Relaxed structures: amorphous Co46Ni29Zr16Mo9

A learned potential made each cell by melting and quenching, and DFT then relaxed it at 0 K.

A cell of the glass, with its volume free (46 Co, 9 Mo, 29 Ni and 16 Zr atoms), relaxed in r2SCAN:
100
Lattice="10.9095 0 0 0 10.9095 0 0 0 10.9095" pbc="T T T"
Co 1.501 1.616 0.109
Mo 4.025 2.386 0.095
Co 10.126 0.746 0.192
Ni 8.099 10.344 0.181
Ni 1.63 3.859 0.409
Zr 7.679 2.206 0.485
Co 1.724 6.146 0.554
Ni 4.112 7.094 0.609
Zr 8.325 7.702 0.602
Co 3.086 0.118 0.893
Ni 3.728 4.796 1.088
Zr 9.902 4.932 1.056
Co 6.812 5.362 1.072
Co 10.262 9.334 1.132
Mo 1.948 8.421 1.479
Ni 5.56 3.373 1.723
Co 4.542 9.27 1.729
Co 0.956 0.086 1.784
Ni 10.843 2.555 1.943
Ni 4.91 1.026 2.167
Co 6.133 7.492 2.18
Ni 10.703 7.113 2.266
Mo 6.762 10.143 2.293
Mo 9.304 0.354 2.525
Zr 2.569 2.401 2.581
Co 8.213 6.211 2.805
Co 7.012 1.711 2.954
Zr 1.88 5.404 2.956
Co 3.87 7.497 3.149
Ni 8.663 8.713 3.11
Ni 4.777 5.175 3.201
Mo 7.292 4.08 3.368
Co 0.212 9.347 3.384
Zr 3.085 10.243 3.536
Ni 10.144 4.785 3.636
Co 9.224 2.517 3.767
Co 0.532 0.788 3.892
Co 4.992 2.816 3.968
Co 1.645 7.679 4.005
Ni 5.462 9.141 4.258
Ni 0.784 3.141 4.372
Ni 5.341 0.63 4.501
Mo 7.858 0.028 4.571
Zr 6.365 6.797 4.723
Zr 9.722 7.171 4.789
Co 3.189 3.877 4.899
Ni 2.761 1.479 5.023
Ni 3.729 6.158 5.227
Ni 7.042 2.298 5.318
Co 9.97 9.816 5.318
Co 5.545 4.48 5.503
Co 3.155 8.355 5.558
Co 1.464 10.295 5.582
Ni 7.617 8.759 5.776
Zr 8.523 4.349 5.881
Zr 1.092 5.344 5.936
Zr 10.174 1.522 6.073
Co 3.986 10.438 6.127
Co 0.881 8.166 6.241
Co 6.372 10.785 6.593
Co 1.78 2.967 6.69
Co 5.198 8.435 6.715
Zr 4.696 2.086 6.756
Co 3.596 4.616 7.202
Co 7.615 6.466 7.179
Co 9.492 8.351 7.248
Co 8.644 10.603 7.194
Co 2.262 0.699 7.286
Ni 10.02 5.983 7.291
Co 5.27 6.195 7.419
Co 2.798 6.883 7.496
Ni 7.789 2.143 7.568
Ni 0.136 10.324 7.595
Ni 10.247 3.49 7.735
Ni 6.27 4.044 7.697
Ni 2.759 9.266 7.912
Ni 4.993 10.252 8.414
Co 0.488 7.818 8.459
Zr 7.183 8.724 8.518
Mo 0.876 1.935 8.779
Co 3.058 3.109 8.82
Co 9.507 1.119 8.887
Ni 7.272 0.336 9.035
Co 4.602 7.714 9.009
Zr 8.358 4.407 9.146
Zr 0.91 5.096 9.091
Co 5.738 2.055 9.154
Ni 9.167 6.936 9.245
Co 3.351 0.705 9.309
Co 9.619 9.47 9.448
Ni 3.491 5.511 9.609
Ni 6.611 6.409 9.686
Co 2.348 7.592 9.775
Zr 1.176 10.088 9.996
Mo 5.498 4.272 10.116
Co 3.743 9.365 10.35
Co 10.319 3.01 10.42
Co 0.055 7.525 10.705
Mo 5.588 0.098 10.858
Co 5.963 8.557 10.856

A cell of the glass, with its volume free (46 Co, 9 Mo, 29 Ni and 16 Zr atoms), relaxed in r2SCAN:
100
Lattice="10.9217 0 0 0 10.9217 0 0 0 10.9217" pbc="T T T"
Ni 9.231 0.883 0
Co 5.923 6.72 0.115
Ni 4.584 0.092 0.316
Co 10.817 2.814 0.31
Co 4.2 4.468 0.279
Zr 2.503 2.504 0.523
Co 10.278 7.172 0.591
Ni 1.301 4.894 0.779
Ni 3.673 6.64 0.922
Ni 0.417 0.456 1.247
Mo 6.554 4.664 1.273
Ni 7.879 7.057 1.497
Co 3.712 9.017 1.527
Mo 6.346 9.088 1.477
Ni 7.123 0.758 1.653
Zr 9.66 4.788 1.746
Ni 2.687 0.332 1.837
Co 1.223 9.185 1.841
Ni 4.718 2.564 1.902
Zr 9.26 9.425 1.888
Co 0.973 6.485 2.465
Zr 9.546 1.65 2.629
Co 7.447 3.048 2.572
Co 5.51 6.656 2.558
Co 4.9 0.046 2.673
Co 0.878 3.243 2.834
Zr 3.14 4.859 2.799
Co 9.645 7.002 3.151
Co 3.013 7.506 3.196
Ni 7.617 5.495 3.415
Ni 5.487 4.286 3.515
Ni 0.923 0.313 3.632
Co 5.063 8.694 3.659
Co 2.895 9.847 3.721
Co 5.873 1.902 3.774
Ni 7.415 7.831 3.913
Zr 3.154 1.755 4.074
Zr 7.207 10.533 4.085
Ni 9.353 3.641 4.206
Zr 0.588 8.466 4.279
Ni 9.652 10.525 4.31
Mo 0.266 5.096 4.541
Co 0.505 2.3 5.102
Co 2.379 4.08 5.05
Mo 4.802 6.207 5.05
Co 4.738 10.709 5.095
Co 8.985 6.272 5.291
Zr 7.219 4.088 5.52
Co 2.1 6.395 5.487
Ni 4.716 3.426 5.683
Mo 3.377 8.429 5.67
Ni 6.57 1.629 5.816
Co 6.039 8.739 5.779
Co 0.114 10.578 6.108
Ni 2.435 10.866 6.185
Zr 9.123 1.522 6.387
Co 6.946 6.748 6.355
Zr 9.011 8.844 6.438
Ni 9.721 4.202 6.674
Co 10.815 6.556 6.692
Co 1.056 8.54 6.715
Co 4.516 1.244 6.833
Mo 2.604 2.658 6.884
Co 3.427 5.138 7.046
Co 7.011 10.742 7.03
Ni 1.072 4.514 7.14
Co 4.641 9.841 7.317
Co 5.614 4.999 7.446
Ni 4.762 7.383 7.444
Ni 0.621 1.379 7.514
Co 8.783 6.418 7.848
Co 6.035 2.705 7.851
Co 1.986 6.705 7.912
Co 6.904 8.77 8.13
Co 2.762 8.828 8.312
Mo 8.045 4.011 8.439
Ni 0.829 10.075 8.435
Ni 9.309 10.433 8.576
Co 7.826 1.479 8.766
Co 6.64 6.581 8.793
Ni 10.662 7.899 8.787
Ni 5.679 0.261 8.899
Zr 3.115 0.624 8.909
Ni 3.977 3.376 8.927
Co 9.95 2.481 8.972
Ni 1.432 2.919 9.087
Co 4.266 6.054 9.303
Zr 10.61 5.181 9.432
Ni 2.306 4.971 9.578
Co 6.066 4.519 9.745
Co 0.453 0.881 9.901
Zr 4.807 8.777 9.904
Mo 8.43 8.042 10.037
Mo 7.385 10.314 10.413
Co 8.169 5.62 10.469
Zr 5.87 2.145 10.613
Zr 1.753 7.487 10.567
Co 10.625 9.591 10.559
Co 2.17 10.06 10.733
Co 8.406 3.165 10.847

A cell of the glass, with its volume free (46 Co, 9 Mo, 29 Ni and 16 Zr atoms), relaxed in r2SCAN:
100
Lattice="10.908 0 0 0 10.908 0 0 0 10.908" pbc="T T T"
Co 6.374 4.18 0.397
Co 6.634 10.841 0.446
Ni 1.879 6.723 0.518
Co 5.084 2.102 0.622
Co 3.142 8.793 0.627
Co 4.317 10.76 0.647
Co 4.519 6.389 0.723
Co 8.729 0.88 0.928
Mo 8.835 4.006 0.916
Mo 0.487 4.688 1.026
Ni 1.981 0.124 1.172
Ni 10.743 2.178 1.277
Zr 9.994 7.393 1.299
Co 5.481 8.896 1.485
Co 2.088 2.768 1.591
Co 10.543 10.396 1.718
Zr 6.798 6.412 1.929
Ni 7.058 2.277 2.004
Ni 8.115 9.293 2.133
Co 4.891 3.871 2.183
Ni 2.789 5.069 2.27
Co 1.435 8.931 2.293
Ni 3.83 1.432 2.467
Ni 1.03 6.661 2.838
Zr 3.717 7.435 2.905
Co 9.531 5.47 2.959
Co 3.411 10.083 2.968
Ni 9.367 2.977 3.111
Zr 6.168 0.088 3.172
Co 7.127 4.228 3.316
Ni 9.086 0.581 3.37
Zr 1.043 0.997 3.433
Co 3.095 3.238 3.802
Co 8.527 7.357 3.756
Ni 6.204 8.339 3.757
Zr 0.672 4.066 4.027
Co 5.442 2.669 4.106
Co 4.796 5.102 4.154
Zr 10.472 9.142 4.155
Co 7.707 2.179 4.588
Co 2.505 5.816 4.624
Ni 8.06 9.608 4.572
Co 6.7 6.261 4.776
Ni 2.044 8.205 4.795
Co 3.788 1.168 4.905
Co 0.025 6.504 4.863
Ni 4.333 9.429 5.005
Ni 10.213 2.062 5.328
Co 2.237 10.482 5.263
Zr 8.722 4.574 5.43
Co 4.424 7.088 5.523
Ni 6.005 0.81 5.685
Ni 1.74 2.202 5.674
Co 8.476 0.49 5.992
Co 0.195 10.804 6.12
Ni 6.341 3.511 6.219
Mo 8.782 7.331 6.196
Zr 3.545 4.184 6.283
Ni 0.228 8.288 6.529
Zr 6.443 9.279 6.476
Mo 2.038 6.648 6.943
Co 4.476 2.07 7.041
Ni 8.582 2.593 7.021
Co 9.188 9.523 7.018
Co 10.643 5.935 7.119
Ni 4.213 10.638 7.116
Zr 6.076 5.987 7.226
Co 2.226 9.208 7.218
Zr 0.157 3.579 7.583
Co 4.224 8.217 7.571
Ni 6.664 1.57 7.816
Zr 2.024 0.988 7.873
Ni 10.194 1.122 7.868
Co 8.54 5.873 8.111
Ni 7.453 7.947 8.439
Ni 2.798 3.328 8.534
Co 0.344 9.88 8.485
Co 5.347 3.684 8.676
Ni 3.807 5.874 8.661
Mo 7.791 3.885 8.848
Co 5.721 9.919 8.987
Zr 8.239 10.88 9.034
Zr 10.252 7.596 9.068
Co 1.438 5.494 9.244
Mo 4.796 1.187 9.297
Co 2.221 7.792 9.288
Co 3.068 10.052 9.415
Co 10.178 4.902 9.781
Co 6.079 5.883 9.823
Mo 4.82 7.987 9.88
Ni 9.519 2.446 9.972
Co 0.936 3.039 10.134
Mo 0.23 0.579 10.311
Co 7.093 2.09 10.37
Ni 2.748 1.555 10.462
Ni 8.298 6.121 10.517
Zr 3.486 4.223 10.735
Mo 7.282 8.439 10.765
Co 9.41 9.566 10.833
Co 0.937 9.113 10.854

A cell of the glass, with its volume free (46 Co, 9 Mo, 29 Ni and 16 Zr atoms), relaxed in r2SCAN:
100
Lattice="10.9029 0 0 0 10.9029 0 0 0 10.9029" pbc="T T T"
Zr 2.61 5.602 0.17
Ni 10.211 9.916 0.26
Zr 0.615 1.215 0.384
Co 0.531 4.005 0.449
Co 9.099 5.591 0.648
Co 5.007 7.185 0.649
Co 7.306 7.742 0.622
Co 5.953 9.574 0.901
Zr 1.338 8.47 0.996
Zr 7.065 1.304 1.143
Co 9.137 3.33 1.188
Co 4.658 0.542 1.456
Co 2.425 10.746 1.587
Zr 3.051 2.643 1.723
Co 0.436 6.295 1.697
Ni 9.466 0.998 1.85
Ni 5.671 3.247 1.838
Mo 9.388 7.793 1.881
Co 8.223 9.955 1.885
Zr 6.977 5.408 2.12
Co 4.06 9.02 2.15
Co 4.019 4.987 2.201
Co 0.056 2.725 2.567
Co 10.804 10.086 2.642
Ni 1.59 4.507 2.787
Co 4.715 6.943 2.975
Mo 6.828 8.19 2.994
Co 8.335 2.786 3.318
Zr 9.884 5.022 3.321
Mo 2.336 6.821 3.307
Co 6.073 10.408 3.277
Co 2.123 9.31 3.6
Co 3.842 0.129 3.663
Mo 1.473 0.961 3.718
Ni 0.14 7.794 3.775
Co 5.204 4.777 4.125
Co 9.027 9.496 4.099
Ni 9.96 1.067 4.189
Zr 5.448 2.181 4.183
Co 8.524 7.025 4.305
Ni 7.617 0.744 4.416
Ni 4.473 8.786 4.543
Ni 3.034 4.009 4.556
Co 0.489 3.215 4.851
Ni 6.157 6.796 4.876
Co 0.346 10.041 5.042
Mo 7.294 4.409 5.082
Ni 3.867 6.356 5.23
Co 3.021 1.855 5.489
Co 7.12 9.035 5.468
Ni 9.054 2.682 5.665
Co 2.052 8.049 5.708
Ni 5.413 10.872 5.658
Co 9.578 5.144 5.807
Zr 1.214 5.563 5.831
Mo 2.852 10.384 5.905
Ni 4.665 3.664 6.348
Zr 10.187 8.057 6.267
Mo 0.482 1.36 6.471
Mo 7.79 6.572 6.647
Co 6.876 2.087 6.669
Zr 8.699 10.87 6.662
Zr 5.013 8.123 7.018
Co 5.718 5.549 7.123
Ni 2.245 3.307 7.198
Co 10.627 3.751 7.205
Co 3.26 5.702 7.317
Co 0.994 9.863 7.348
Co 8.101 4.182 7.549
Ni 6.32 10.36 7.83
Zr 4.508 1.543 7.873
Ni 7.945 8.484 7.946
Ni 9.141 2.053 8.021
Co 9.963 6.185 8.08
Ni 2.073 0.918 8.258
Ni 3.69 9.918 8.398
Zr 1.898 7.611 8.521
Ni 6.059 3.62 8.574
Co 10.536 0.247 8.849
Ni 1.282 4.886 8.75
Co 3.918 4.284 8.875
Ni 10.452 8.722 8.916
Co 0.43 2.518 9.015
Co 7.036 1.534 9.112
Co 4.31 6.656 9.294
Zr 6.977 6.033 9.492
Ni 5.811 8.569 9.542
Mo 9.659 4.22 9.581
Co 1.545 9.996 9.76
Co 2.505 2.874 9.918
Co 5.406 0.01 10.009
Ni 9.006 7.439 10.018
Zr 8.051 9.991 9.969
Ni 9.151 1.692 10.32
Ni 0.177 6.414 10.257
Co 3.225 0.658 10.41
Ni 4.989 2.385 10.492
Co 7.333 3.56 10.593
Co 3.67 8.989 10.642
Ni 5.13 4.73 10.883
